Relaxed surfaces of HfGe7Si4Se24 (P1)

Miller indices refer to the conventional cell with roughly a = 11.6 Å, b = 6.3 Å, c = 15.0 Å, alpha = 97.5°, beta = 90.0°, gamma = 62.7°. A slab's termination, or an adsorbate's site, needn't be the most stable one. Unless it was free, the lattice is the bulk crystal's, which may come from another functional.

A (110) slab (14 Ge, 2 Hf, 48 Se and 8 Si atoms), relaxed in r2SCAN+rVV10 with the first 19 atoms held:
72
Lattice="10.3675 0 0 0.984 15.0329 0 0 0 27.5155" pbc="T T F"
Ge 2.506 13.34 11.54
Se 9.061 8.819 13.692
Se 2.388 9.916 13.708
Se 9.443 12.505 13.708
Se 6.262 15.009 13.738
Se 1.839 2.609 13.81
Se 5.417 3.751 13.807
Se 9.011 5.174 13.799
Se 2.222 6.332 13.807
Se 5.908 11.203 13.836
Se 8.655 1.427 13.9
Se 5.604 7.622 13.853
Se 2.807 13.605 13.856
Si 6.987 9.321 14.534
Ge 7.287 13.022 14.506
Ge 10.043 3.198 14.583
Ge 3.265 4.34 14.586
Si 3.47 8.082 14.556
Hf 10.884 14.371 14.584
Se 1.74 3.201 7.11
Se 9.52 5.787 7.093
Se 2.196 0.852 7.369
Se 6.552 11.596 7.439
Se 8.638 2.011 7.735
Se 2.669 6.705 7.703
Se 10.176 13.254 7.686
Ge 3.883 4.491 7.839
Se 6.117 7.903 7.911
Ge 7.802 13.993 8.017
Ge 9.987 3.949 8.207
Hf 10.302 0.295 8.465
Si 6.838 9.897 8.708
Si 4.228 7.361 9.166
Se 3.875 5.234 10.327
Se 0.402 4.019 10.485
Se 4.122 9.155 10.547
Se 4.622 13.001 10.548
Se 8.138 14.107 10.455
Se 3.932 1.672 10.624
Se 7.952 10.33 10.588
Se 7.35 3.013 10.725
Se 7.663 6.659 10.693
Se 0.633 7.931 10.706
Se 1.154 11.521 10.744
Se 0.348 0.264 11.023
Ge 6.074 14.722 11.37
Ge 5.202 3.484 11.479
Ge 8.774 4.731 11.518
Si 8.876 8.395 11.464
Si 2.032 9.563 11.48
Se 3.417 0.888 16.322
Se 10.454 7.232 16.544
Ge 7.465 4.447 16.563
Se 3.592 8.501 16.814
Se 7.381 9.57 16.767
Se 10.818 10.881 16.76
Se 7.542 13.442 16.846
Se 9.875 3.597 16.866
Se 3.529 4.636 16.934
Ge 2.024 12.537 16.964
Se 0.975 14.593 17.096
Si 1.415 8.851 17.399
Se 4.216 12.089 17.402
Ge 5.405 14.23 17.555
Ge 4.471 2.575 17.69
Se 6.779 2.43 17.839
Si 8.612 7.818 17.782
Se 7.49 6.066 18.541
Se 9.33 9.157 19.569
Se 1.269 8.681 19.66
Se 3.486 1.886 19.778
Se 5.763 14.977 19.8

A (102) slab (14 Ge, 2 Hf, 48 Se and 8 Si atoms), relaxed in r2SCAN+rVV10 with the first 20 atoms held:
72
Lattice="6.2687 0 0 0.0077 24.8211 0 0 0 27.422" pbc="T T F"
Si 3.966 2.014 12.928
Ge 0.889 8.289 12.936
Ge 4.02 10.355 12.929
Ge 4.086 18.806 12.933
Si 0.851 24.805 12.869
Hf 0.884 16.598 12.974
Se 3.002 0.063 13.65
Se 6.159 1.939 13.6
Se 0.056 18.885 13.643
Se 0.042 22.807 13.608
Se 3.153 4.014 13.718
Se 3.134 8.293 13.681
Se 6.271 10.358 13.656
Se 3.295 16.71 13.704
Se 3.079 20.786 13.733
Se 6.253 6.253 13.772
Se 3.126 12.364 13.79
Se 0.08 14.343 13.778
Si 3.564 4.15 15.968
Ge 0.389 22.803 15.962
Se 2.256 6.309 7.688
Se 5.31 20.639 7.711
Se 0.399 22.58 7.746
Se 3.408 4.278 7.755
Se 3.289 13.668 8.177
Ge 1.5 6.17 9.949
Si 4.661 20.817 9.904
Si 1.269 22.607 9.899
Ge 4.393 4.302 9.963
Ge 1.855 14.34 10.024
Ge 4.474 12.775 10.072
Se 0.508 12.35 10.179
Se 3.522 22.773 10.347
Se 0.441 4.084 10.397
Se 0.648 16.356 10.417
Se 0.476 8.219 10.585
Se 3.652 10.569 10.573
Se 3.696 18.834 10.559
Se 0.507 24.67 10.596
Se 3.575 2.154 10.68
Se 0.413 20.82 10.97
Se 3.571 6.175 11.081
Se 3.674 14.436 11.526
Si 0.44 6.125 15.999
Ge 3.379 12.227 16.133
Ge 0.188 14.329 16.135
Ge 3.559 20.758 16.05
Se 5.766 4.163 16.623
Se 2.623 6.122 16.685
Se 5.859 8.072 16.831
Se 5.78 20.787 16.847
Se 2.601 22.768 16.833
Se 5.663 24.771 16.843
Se 2.805 2.243 16.906
Se 2.189 10.262 16.9
Se 2.414 14.218 16.981
Se 2.513 18.825 16.992
Se 5.548 12.354 17.07
Se 5.945 16.481 17.095
Ge 3.971 17.741 18.456
Si 3.048 9.547 18.808
Si 5.958 7.81 19.114
Hf 0.064 0.183 19.249
Ge 3.043 2.615 19.339
Se 5.05 10.023 19.589
Ge 0.276 16.18 19.566
Se 5.798 18.61 19.587
Se 2.504 0.124 19.72
Se 5.682 2.419 19.768
Se 2.755 16.336 19.818
Se 1.855 8.155 20.013
Se 5.184 6.132 20.126

A (101) slab (14 Ge, 2 Hf, 48 Se and 8 Si atoms), relaxed in r2SCAN+rVV10 with the first 36 atoms held:
72
Lattice="6.2687 0 0 0.8754 17.6995 0 0 0 32.2614" pbc="T T F"
Se 6.348 15.309 11.845
Hf 0.009 0.004 11.884
Se 5.873 8.453 12.526
Ge 3.21 2.086 12.622
Se 3.295 17.552 12.607
Se 5.45 1.91 13.314
Ge 3.588 12.625 13.331
Se 2.658 10.437 13.364
Ge 6.714 14.523 14.031
Se 2.203 3.658 14.066
Se 5.805 12.342 14.099
Se 5.435 5.594 14.659
Si 6.244 7.725 14.669
Se 2.687 14.296 14.743
Se 2.135 7.524 15.428
Si 3.099 9.605 15.438
Se 5.831 16.214 15.442
Se 5.292 9.298 16.041
Se 1.795 0.59 16.221
Ge 2.651 2.801 16.223
Se 4.888 2.577 16.943
Ge 5.783 4.764 16.861
Se 2.285 11.199 16.881
Se 1.717 4.431 17.666
Se 5.386 13.276 17.718
Ge 6.29 15.477 17.65
Se 4.869 6.391 18.3
Se 2.267 15.219 18.349
Ge 3.152 17.413 18.369
Si 2.696 10.536 19.034
Se 1.88 8.412 19.142
Se 5.403 17.161 19.051
Se 4.878 10.345 19.726
Si 5.83 12.43 19.783
Se 1.383 1.293 19.881
Se 1.751 12.119 20.403
Ge 4.086 15.01 6.957
Se 3.517 12.67 7.47
Se 6.531 14.726 7.676
Se 4.16 5.641 8.289
Ge 1.262 16.473 8.681
Se 3.502 16.399 8.976
Se 5.808 7.524 9.073
Se 5.647 0.697 9.511
Ge 4.055 11.91 9.607
Se 3.223 9.695 9.812
Ge 0.863 9.686 9.882
Se 6.439 11.912 9.944
Se 2.781 2.901 10.409
Si 3.692 5.023 10.377
Si 0.336 6.746 11.097
Se 3.193 13.482 11.17
Se 5.702 4.714 11.433
Se 2.553 6.592 11.666
Se 4.984 3.14 20.168
Hf 5.095 5.605 20.902
Se 1.34 5.669 21.417
Ge 2.059 7.896 21.441
Se 5.522 14.054 21.476
Ge 2.167 0.66 22.033
Se 4.306 7.799 22.116
Ge 5.222 2.668 22.446
Se 2.227 16.065 22.55
Se 4.357 0.447 22.821
Si 3.691 14.511 23.16
Se 4.425 4.621 23.344
Se 1.555 9.439 23.28
Si 6.483 12.897 23.326
Se 1.132 2.252 23.395
Se 5.808 10.705 23.446
Se 2.439 12.778 23.903
Se 5.387 14.389 24.721

A (2-10) slab (28 Ge, 4 Hf, 96 Se and 16 Si atoms), relaxed in r2SCAN+rVV10 with the first 40 atoms held:
144
Lattice="15.0651 0 0 1.4988 20.6464 0 0 0 27.5326" pbc="T T F"
Ge 12.798 0.892 12.809
Ge 15.144 14.803 12.833
Si 9.071 1.049 12.925
Hf 14.422 4.426 12.863
Ge 4.706 7.886 12.927
Si 8.42 7.962 12.938
Si 9.854 11.401 12.941
Ge 13.567 11.401 12.876
Ge 3.856 14.776 12.912
Ge 5.365 18.21 12.909
Si 9.113 18.254 12.932
Ge 3.218 4.474 12.961
Se 10.943 2.147 13.619
Se 10.206 9.232 13.614
Se 14.046 9.201 13.614
Se 15.482 12.591 13.584
Se 1.961 16.005 13.63
Se 13.255 16.011 13.584
Se 14.581 19.327 13.553
Se 7.285 19.418 13.629
Se 10.872 19.537 13.648
Se 14.683 2.047 13.659
Se 3.554 2.261 13.722
Se 5.123 5.682 13.668
Se 12.466 5.784 13.672
Se 2.835 9.118 13.695
Se 6.599 9.13 13.65
Se 11.662 12.548 13.721
Se 4.194 12.575 13.712
Se 5.718 16.007 13.698
Se 7.337 2.264 13.798
Se 1.36 5.638 13.811
Se 8.763 5.859 13.791
Se 8.068 12.563 13.791
Se 9.469 16.148 13.776
Se 3.545 19.475 13.755
Ge 14.418 9.409 15.944
Ge 13.572 16.144 15.919
Ge 12.841 6.007 15.987
Hf 15.195 19.678 15.974
Se 6.333 13.476 7.671
Se 10.527 16.257 7.813
Se 9.062 3.344 7.867
Se 9.132 5.714 7.894
Se 8.758 14.275 7.926
Se 2.216 9.721 8.004
Ge 14.084 16.584 9.169
Ge 13.756 6.448 9.347
Ge 4.393 19.989 9.323
Se 16.246 17.884 9.799
Hf 15.531 9.952 9.932
Ge 5.625 13.306 9.894
Si 9.941 6.261 10.015
Ge 3.55 9.93 9.962
Si 10.722 16.678 9.998
Se 5.06 0.552 10.06
Si 8.598 3.169 10.086
Se 5.681 10.913 10.219
Si 9.085 13.625 10.16
Ge 16.032 20.047 10.303
Ge 4.88 2.754 10.391
Se 11.717 7.555 10.358
Se 12.548 0.631 10.466
Se 14.051 4.185 10.453
Se 13.339 11.195 10.506
Se 14.892 14.652 10.513
Se 2.898 3.972 10.633
Se 6.602 4.273 10.583
Se 4.211 7.7 10.62
Se 3.606 14.417 10.552
Se 12.526 17.882 10.581
Se 4.975 17.991 10.627
Se 1.294 0.705 10.687
Se 8.672 0.955 10.668
Se 8.105 7.51 10.725
Se 9.415 11.364 10.668
Se 8.855 17.886 10.705
Se 15.286 7.668 10.902
Se 10.926 14.617 10.991
Se 10.252 4.296 11.127
Se 7.232 14.42 11.193
Se 2.065 11.121 11.389
Ge 3.981 2.518 16.021
Si 7.712 2.628 15.993
Si 9.151 6.054 16.002
Ge 3.161 9.302 16.034
Ge 4.688 12.887 16.027
Si 8.444 12.951 16.017
Si 9.933 16.359 15.988
Ge 3.932 19.826 16.02
Se 4.395 0.312 16.74
Se 9.488 3.865 16.711
Se 14.768 7.187 16.685
Se 13.976 14.003 16.725
Se 6.612 14.112 16.726
Se 11.774 17.447 16.707
Se 7.224 7.044 16.836
Se 1.28 10.542 16.81
Se 10.187 14.219 16.805
Se 15.447 17.361 16.785
Se 8.297 0.422 16.901
Se 11.875 0.544 16.86
Se 5.918 3.636 16.886
Se 2.119 3.657 16.872
Se 10.931 7.143 16.859
Se 3.622 7.181 16.896
Se 4.941 10.696 16.887
Se 0.613 0.256 16.975
Se 8.218 17.517 17.086
Se 13.291 4.01 17.243
Se 12.297 10.506 17.193
Se 4.61 17.79 17.154
Se 8.468 10.985 17.291
Se 2.988 14.084 17.324
Si 10.159 0.391 18.323
Si 9.004 19.201 18.358
Si 10.32 10.551 18.527
Si 7.598 8.102 18.757
Ge 3.486 15.927 18.753
Hf 14.79 14.529 19.113
Ge 2.712 3.831 19.158
Ge 13.949 5.005 19.31
Ge 3.539 7.447 19.345
Ge 5.285 18.784 19.292
Ge 13.257 10.769 19.41
Se 10.994 19.197 19.504
Se 10.308 2.245 19.644
Se 4.557 5.147 19.742
Se 9.564 8.669 19.679
Se 15.131 12.057 19.904
Se 7.434 19.736 19.868
Se 1.126 5.455 19.953
Se 5.915 8.518 20.015
Se 1.54 16.228 19.964
Se 12.701 6.886 20.211
Se 13.043 15.663 20.2
Se 5.299 16.572 20.214
Se 11.221 11.717 20.26
Se 3.766 20.44 20.261
Ge 12.398 1.47 20.383
Se 3.397 1.843 20.446
Se 14.16 8.721 20.385
Se 14.292 19.989 20.581
Se 13.894 3.157 20.898

A (21-1) slab (21 Ge, 3 Hf, 72 Se and 12 Si atoms), relaxed in r2SCAN+rVV10 with the first 42 atoms held:
108
Lattice="12.5563 0 0 -1.8801 15.5198 0 0 0 30.1897" pbc="T T F"
Se 5.481 1.122 12.544
Se 2.651 6.34 12.545
Se 8.975 6.483 12.5
Se -0.027 11.37 12.506
Se 6.296 11.438 12.465
Se 11.664 1.156 12.759
Se 5.85 8.095 13.746
Se 2.298 2.813 13.793
Se 8.41 2.981 13.766
Se -0.417 8.045 13.802
Se 3.035 13.085 13.829
Se 9.412 13.133 13.903
Ge 9.373 5.049 14.337
Si 6.673 10.14 14.317
Ge 3.13 4.948 14.398
Si 0.392 10.097 14.366
Ge 4 15.192 14.368
Ge 10.33 15.231 14.555
Se 6.237 14.729 14.949
Se 11.601 4.53 14.967
Se 5.384 4.574 14.993
Se 2.565 9.717 14.992
Se 8.84 9.727 14.962
Se 0.043 14.792 15.036
Ge 2.788 1.392 15.626
Ge -0.008 6.597 15.645
Ge 6.263 6.683 15.614
Si 3.522 11.716 15.584
Si 9.81 11.694 15.624
Hf 9.036 1.438 15.665
Se -0.56 11.211 16.134
Se 5.71 11.242 16.086
Se 5.04 0.925 16.194
Se 8.494 6.175 16.22
Se 2.212 6.074 16.266
Se 11.341 0.786 16.457
Se 2.733 12.834 17.43
Se 1.918 2.518 17.509
Se -0.912 7.736 17.511
Se 5.412 7.88 17.465
Se 8.967 12.766 17.471
Se 8.101 2.553 17.724
Se 10.813 9.954 7.624
Se 4.666 10.342 7.957
Se 5.921 1.42 8.741
Se 6.764 11.214 8.724
Se 11.94 1.632 8.811
Se 9.447 6.756 8.76
Se 3.256 6.881 8.817
Ge 6.628 3.827 8.913
Ge 7.207 14.15 8.886
Se -0.015 11.506 8.973
Si 10.393 8.741 9.426
Se 9.484 13.408 9.526
Si 4.179 8.814 9.629
Se 2.678 3.31 9.757
Se 8.781 3.189 10.017
Ge 0.408 3.358 9.952
Se 3.668 13.431 10.067
Ge 1.355 13.242 10.243
Se -0.157 8.11 10.366
Se 6.168 8.102 10.445
Ge 6.377 0.114 10.608
Ge 9.646 5.244 10.591
Hf 10.462 15.402 10.633
Ge 3.667 5.361 10.664
Si 0.744 10.144 10.68
Si 7.135 10.129 10.755
Se 0.414 15.259 10.979
Se 6.743 15.01 11.076
Se 5.759 4.537 11.165
Se 9.344 9.881 11.176
Se -0.57 4.911 11.279
Se 2.948 9.869 11.275
Se 11.391 4.133 18.388
Se 2.291 9.423 18.517
Se 4.968 4.423 18.763
Se 8.666 9.296 18.792
Se 5.516 14.681 18.978
Si 3.1 11.382 19.146
Se -0.856 14.619 19.059
Ge -0.332 6.161 19.204
Si 9.368 11.369 19.247
Ge 5.666 6.545 19.429
Ge 2.266 1.234 19.471
Se 1.944 5.863 19.63
Ge 8.551 1.262 19.665
Si 0.148 12.876 19.915
Si 6.412 12.908 19.864
Se 5.276 11.007 19.951
Se 4.394 0.646 20.088
Se 7.862 6.012 20.147
Se -1.03 11.009 20.078
Se 10.801 0.795 20.168
Ge 11.615 3.015 20.447
Ge 2.384 8.014 20.525
Hf 5.335 2.956 20.846
Ge 8.91 8.025 20.903
Se 2.143 12.604 20.893
Se 8.367 12.68 20.912
Se 1.28 2.511 21.197
Se 4.652 7.749 21.221
Se 11.282 6.674 21.417
Se 7.616 2.083 21.623
Se 10.448 4.374 21.977
Se 0.827 8.756 21.984
Se 8.691 9.202 22.73
Se 4.458 3.893 22.806

A (201) slab (21 Ge, 3 Hf, 72 Se and 12 Si atoms), relaxed in r2SCAN+rVV10 with the first 42 atoms held:
108
Lattice="6.2687 0 0 2.6186 31.107 0 0 0 29.9771" pbc="T T F"
Se 5.737 1.446 12.465
Se 3.153 6.458 12.45
Se 6.699 11.675 12.475
Se 7.616 22.033 12.462
Se 3.946 16.999 12.596
Se 4.869 27.215 12.553
Se 7.178 18.691 13.709
Se 8.092 28.805 13.731
Se 2.747 3.149 13.84
Se 6.253 8.218 13.836
Se 3.538 13.449 13.804
Se 4.401 23.702 13.823
Si 3.564 5.218 14.332
Si 7.987 20.733 14.315
Ge 0.889 10.349 14.388
Ge 4.394 15.571 14.427
Ge 5.332 25.811 14.405
Hf 2.627 31.092 14.439
Se 5.745 4.841 14.943
Se 3.134 9.906 14.986
Se 3.878 20.328 14.988
Se 6.631 15.154 15.055
Se 7.548 25.325 15.062
Se 5.039 30.744 15.091
Si 6.698 6.826 15.582
Ge 4.02 12.006 15.621
Ge 7.526 17.276 15.59
Si 4.842 22.322 15.58
Ge 8.457 27.437 15.608
Ge 3.21 1.777 15.731
Se 2.618 6.354 16.089
Se 7.035 21.859 16.073
Se 6.271 11.573 16.205
Se 4.43 27.02 16.229
Se 5.45 1.414 16.346
Se 3.46 16.731 16.268
Se 5.873 7.916 17.424
Se 6.612 18.435 17.426
Se 4.028 23.448 17.412
Se 7.575 28.665 17.437
Se 3.126 13.097 17.515
Se 2.203 2.881 17.558
Se 7.572 15.526 7.474
Se 1.577 4.817 7.571
Se 2.816 0.167 7.763
Se 0.187 1.663 8.693
Se 7.159 11.764 8.662
Se 8.067 22.303 8.84
Se 5.23 27.573 8.835
Se 3.138 6.458 8.882
Se 4.42 17.489 9.003
Ge 2.585 24.708 9.137
Si 1.037 3.698 9.407
Hf 1.623 14.143 9.358
Ge 5.933 29.777 9.416
Se 4.127 13.828 9.948
Se 7.619 18.912 10.037
Se 4.795 24.087 9.976
Se 8.211 29.302 9.957
Si 5.41 19.122 10.083
Se 6.765 8.314 10.234
Ge 4.411 8.33 10.267
Se 2.982 3.096 10.475
Ge 0.313 0.213 10.633
Si 3.893 5.154 10.628
Ge 1.313 10.518 10.581
Si 2.183 21.02 10.6
Ge 5.776 26.115 10.638
Ge 4.946 15.839 10.774
Se 3.694 10.42 10.997
Se 6.133 4.853 11.063
Se 4.474 20.799 11.161
Se 7.994 25.652 11.226
Se 7.149 15.531 11.411
Se 5.039 30.678 11.436
Se 6.537 14.576 18.243
Se 2.688 9.493 18.38
Se 4.478 30.386 18.432
Se 5.51 4.484 18.872
Se 3.471 20.096 18.859
Se 6.694 25.409 19.038
Ge 3.615 11.504 19.14
Ge 2.778 1.312 19.192
Si 4.359 22.06 19.181
Si 6.074 6.632 19.329
Ge 7.881 27.507 19.467
Hf 6.951 16.823 19.603
Se 3.191 16.695 19.845
Se 4.952 1.044 19.901
Se 6.574 21.731 19.932
Si 7.7 23.632 19.851
Se 5.728 11.213 20.068
Se 1.902 6.433 20.287
Ge 6.463 13.488 20.273
Si 2.929 8.473 20.366
Se 3.749 27.179 20.433
Ge 4.697 29.368 20.504
Se 3.429 23.53 20.824
Ge 5.417 3.213 20.996
Se 5.054 7.859 21.005
Ge 3.684 18.779 21.072
Se 2.457 12.18 21.191
Se 6.2 18.632 21.212
Se 6.872 28.721 21.227
Se 1.634 1.971 21.281
Se 6.218 15.198 21.758
Se 2.185 9.943 22.03
Se 4.005 30.917 22.239

A (201) slab (21 Ge, 3 Hf, 72 Se and 12 Si atoms), relaxed in r2SCAN+rVV10 with the first 42 atoms held:
108
Lattice="6.2687 0 0 2.6186 31.107 0 0 0 29.9771" pbc="T T F"
Se 5.737 1.446 12.465
Se 3.153 6.458 12.45
Se 6.699 11.675 12.475
Se 7.616 22.033 12.462
Se 3.946 16.999 12.596
Se 4.869 27.215 12.553
Se 7.178 18.691 13.709
Se 8.092 28.805 13.731
Se 2.747 3.149 13.84
Se 6.253 8.218 13.836
Se 3.538 13.449 13.804
Se 4.401 23.702 13.823
Si 3.564 5.218 14.332
Si 7.987 20.733 14.315
Ge 0.889 10.349 14.388
Ge 4.394 15.571 14.427
Ge 5.332 25.811 14.405
Hf 2.627 31.092 14.439
Se 5.745 4.841 14.943
Se 3.134 9.906 14.986
Se 3.878 20.328 14.988
Se 6.631 15.154 15.055
Se 7.548 25.325 15.062
Se 5.039 30.744 15.091
Si 6.698 6.826 15.582
Ge 4.02 12.006 15.621
Ge 7.526 17.276 15.59
Si 4.842 22.322 15.58
Ge 8.457 27.437 15.608
Ge 3.21 1.777 15.731
Se 2.618 6.354 16.089
Se 7.035 21.859 16.073
Se 6.271 11.573 16.205
Se 4.43 27.02 16.229
Se 5.45 1.414 16.346
Se 3.46 16.731 16.268
Se 5.873 7.916 17.424
Se 6.612 18.435 17.426
Se 4.028 23.448 17.412
Se 7.575 28.665 17.437
Se 3.126 13.097 17.515
Se 2.203 2.881 17.558
Se 7.566 15.541 7.479
Se 2.902 0.027 7.638
Se 1.553 4.819 7.599
Se 6.352 1.7 8.703
Se 7.166 11.77 8.671
Se 8.07 22.293 8.846
Se 5.257 27.542 8.833
Se 3.099 6.423 8.86
Se 4.418 17.496 9.005
Ge 2.595 24.682 9.185
Si 0.986 3.68 9.433
Hf 1.628 14.143 9.358
Ge 5.973 29.76 9.379
Se 4.131 13.831 9.943
Se 7.621 18.907 10.036
Se 4.808 24.072 9.986
Se 8.231 29.292 10.004
Si 5.413 19.124 10.087
Se 6.768 8.328 10.234
Ge 4.405 8.333 10.269
Se 2.938 3.085 10.49
Ge 0.311 0.235 10.601
Si 3.859 5.141 10.623
Ge 1.333 10.518 10.589
Si 2.189 21.01 10.609
Ge 5.78 26.114 10.643
Ge 4.947 15.84 10.775
Se 3.706 10.435 11.007
Se 6.097 4.879 11.065
Se 4.475 20.793 11.179
Se 7.997 25.642 11.251
Se 7.149 15.525 11.412
Se 5.055 30.701 11.376
Se 6.538 14.569 18.243
Se 2.681 9.49 18.376
Se 4.477 30.384 18.432
Se 5.502 4.485 18.874
Se 3.471 20.095 18.859
Se 6.691 25.412 19.039
Ge 3.615 11.499 19.133
Ge 2.776 1.312 19.191
Si 4.358 22.062 19.183
Si 6.067 6.632 19.328
Ge 7.88 27.511 19.469
Hf 6.951 16.816 19.6
Se 3.194 16.69 19.84
Se 4.948 1.043 19.907
Se 6.572 21.735 19.935
Si 7.697 23.638 19.852
Se 5.723 11.204 20.07
Se 1.893 6.435 20.292
Ge 6.466 13.478 20.275
Si 2.922 8.473 20.364
Se 3.745 27.182 20.44
Ge 4.693 29.373 20.507
Se 3.427 23.53 20.824
Ge 5.412 3.214 20.998
Se 5.046 7.86 21.004
Ge 3.702 18.772 21.063
Se 2.455 12.183 21.185
Se 6.207 18.631 21.207
Se 6.867 28.718 21.231
Se 1.632 1.976 21.28
Se 6.222 15.197 21.755
Se 2.175 9.948 22.027
Se 4.007 30.925 22.243
